Relaxed point defects in ZnBeTe2 (Pmn21)

Each is one defect in a periodic cell, named by the atoms that it adds and removes. Nearby atoms may have rearranged, and its site needn't be the most stable one. Unless it was free, the lattice is the bulk crystal's, which may come from another functional.

One interstitial H atom (Be16HTe32Zn16, charge +1), loosely relaxed in r2SCAN:
65
Lattice="-8.2853 0 6.839 8.2853 0 6.839 0 14.4379 0" pbc="T T T"
Te -2.144 4.443 2.415
Te 2.04 4.402 2.414
Te -0.246 0.784 2.525
Te -0.026 7.761 2.465
Te 2.055 11.138 2.589
Te -2.084 11.168 2.603
H 1.419 0.437 2.786
Zn 4.101 3.162 3.427
Zn -0.066 3.294 3.435
Be -2.116 6.696 3.353
Be 2.048 6.67 3.353
Be -0.029 10.033 3.394
Zn -2.139 13.596 3.502
Zn 2.459 13.455 3.585
Te -4.155 9.99 5.844
Te 4.121 9.993 5.847
Te -6.24 6.629 5.881
Te -2.101 6.632 5.881
Te 2.047 6.625 5.881
Te 6.185 6.635 5.879
Te -0.015 9.991 5.859
Te -4.171 3.194 6.039
Te -0.03 3.207 6.04
Te 4.112 3.191 6.042
Te 6.171 13.75 5.995
Te -6.253 13.773 6.036
Te -2.096 13.741 6.064
Te 2.036 13.756 6.07
Zn -4.175 0.683 6.799
Zn -0.052 0.705 6.831
Zn 4.128 0.684 6.835
Be -6.242 4.342 6.775
Be -2.108 4.347 6.788
Be 2.048 4.344 6.792
Be 6.177 4.354 6.777
Be -4.169 7.722 6.77
Be -0.024 7.718 6.772
Be 4.115 7.726 6.77
Zn 6.2 11.248 6.813
Zn -6.22 11.261 6.792
Zn -2.09 11.222 6.852
Zn 2.056 11.228 6.865
Te -2.115 4.396 9.26
Te 2.034 4.402 9.262
Te -4.16 7.751 9.302
Te -0.025 7.766 9.302
Te 4.106 7.778 9.3
Te 0.013 0.648 9.433
Te 4.184 0.643 9.446
Te -4.12 0.656 9.415
Te -2.088 11.192 9.467
Te 2.056 11.214 9.479
Zn -0.038 3.157 10.238
Be -2.092 6.665 10.189
Be 2.042 6.672 10.189
Be -4.144 10.022 10.213
Be -0.015 10.052 10.215
Be 4.115 10.055 10.212
Zn -2.041 13.706 10.233
Zn 4.098 3.157 10.259
Zn 2.086 13.73 10.258
Te -0.013 9.991 12.689
Te -0.036 3.223 12.856
Zn -0.057 0.706 13.552
Be -0.024 7.722 13.609

One interstitial H atom (Be16HTe32Zn16, charge -1), loosely relaxed in r2SCAN:
65
Lattice="-8.2853 0 6.839 8.2853 0 6.839 0 14.4379 0" pbc="T T T"
Te -2.07 4.399 2.424
Te 2.085 4.434 2.49
Te 0.005 7.781 2.484
Te -0.023 0.62 2.573
Te -2.081 11.22 2.642
Te 2.065 11.221 2.619
Be -2.068 6.669 3.345
Zn -0.004 3.11 3.374
Zn 4.159 3.167 3.443
Be 2.08 6.676 3.442
Be -4.152 10.086 3.437
Be -0.004 10.077 3.389
Zn -2.085 13.736 3.435
Zn 2.053 13.733 3.406
Te -6.342 6.669 5.802
Te -2.011 6.575 5.86
Te 6.185 6.606 5.906
Te -4.149 9.936 5.869
Te -0.02 10.021 5.869
Te 4.128 10.004 5.879
Te 0.086 3.147 6.01
Te -4.016 3.17 6.019
Te 2.055 6.63 5.951
Te 2.047 13.744 6.013
Te 6.159 13.742 6.009
Te -6.265 13.775 6.038
Te -2.104 13.774 6.031
Te 4.135 3.188 6.064
Be -1.941 4.275 6.75
Zn -0.02 0.649 6.838
Zn -4.189 0.671 6.843
Zn 4.106 0.672 6.837
Zn 8.196 0.709 6.79
Be 2.089 4.322 6.82
Be 6.227 4.279 6.775
Be -0.018 7.748 6.785
Be 4.136 7.728 6.789
Zn -6.164 11.249 6.803
Zn -2.157 11.263 6.806
Zn 2.058 11.261 6.868
Zn 6.194 11.272 6.862
Be -4.197 7.03 7.022
Be -5.323 4.912 7.105
H -4.233 5.68 7.567
Te -2.046 4.398 9.253
Te 2.035 4.386 9.29
Te -0.023 7.788 9.311
Te 4.141 7.784 9.312
Te -0.013 0.637 9.438
Te 4.128 0.643 9.444
Te -4.164 0.662 9.443
Te -4.158 7.797 9.411
Te -2.087 11.223 9.456
Te 2.056 11.217 9.488
Zn 4.133 3.158 10.24
Be -2.087 6.664 10.219
Be 2.058 6.674 10.153
Be -4.153 10.097 10.239
Be -0.024 10.077 10.234
Zn -2.092 13.734 10.243
Zn -0.048 3.114 10.347
Zn 2.056 13.736 10.281
Te -0.027 10.018 12.713
Te -0.024 3.18 12.914
Be -0.053 7.742 13.628

One interstitial H atom (Be16HTe32Zn16, atomic moments summing to 0.6 μB), relaxed in r2SCAN:
65
Lattice="-8.2853 0 6.839 8.2853 0 6.839 0 14.4379 0" pbc="T T T"
Zn -0.011 0.697 0.03
Te -2.067 4.417 2.452
Te 2.071 4.423 2.458
Te -0.004 7.803 2.5
Te 0.005 0.656 2.626
Te -2.075 11.237 2.626
Te 2.064 11.221 2.697
Zn -4.143 3.17 3.449
Zn 0.003 3.155 3.445
Zn 4.143 3.151 3.44
Be -2.064 6.682 3.371
Be 2.064 6.694 3.379
Be -0.031 10.087 3.433
Be 4.142 10.081 3.434
Zn -2.081 13.749 3.41
Zn 2.08 13.749 3.447
Te -4.144 9.873 5.758
Te -6.226 6.635 5.914
Te -2.058 6.632 5.909
Te 2.061 6.675 5.908
Te 6.225 6.67 5.903
Te 4.142 10.024 5.898
Te -0.097 10.078 5.913
Te -6.215 13.825 6.013
Te -2.065 13.829 6.011
Te 2.08 13.789 6.047
Te 6.21 13.79 6.048
Te -4.14 3.239 6.068
Te 0.006 3.209 6.066
Te 4.144 3.229 6.064
Zn -4.141 0.728 6.82
Be -6.223 4.352 6.821
Be -2.057 4.352 6.824
Be 2.068 4.376 6.808
Be 6.221 4.375 6.81
Be -4.14 7.674 6.804
Be 4.145 7.747 6.785
Be -0.013 7.796 6.799
Zn 2.029 11.274 6.839
Zn 6.253 11.276 6.838
Zn 0.017 0.699 6.865
Zn 4.144 0.711 6.857
Zn -5.977 11.374 6.924
Zn -2.314 11.381 6.928
H -4.129 11.942 7.368
Te -2.069 4.421 9.3
Te 2.068 4.417 9.287
Te -4.145 7.789 9.332
Te 0.007 7.802 9.339
Te 4.141 7.764 9.31
Te -4.142 0.656 9.436
Te -0.005 0.656 9.463
Te 4.141 0.678 9.454
Te -2.065 11.221 9.54
Te 2.072 11.236 9.466
Be 4.142 10.073 10.139
Be -2.064 6.695 10.214
Be 2.065 6.68 10.214
Zn 0.001 3.155 10.285
Be 0.029 10.085 10.272
Zn -2.08 13.749 10.288
Zn 2.079 13.748 10.251
Te 0.092 10.077 12.751
Te -0.002 3.208 12.906
Be 0.01 7.795 13.638
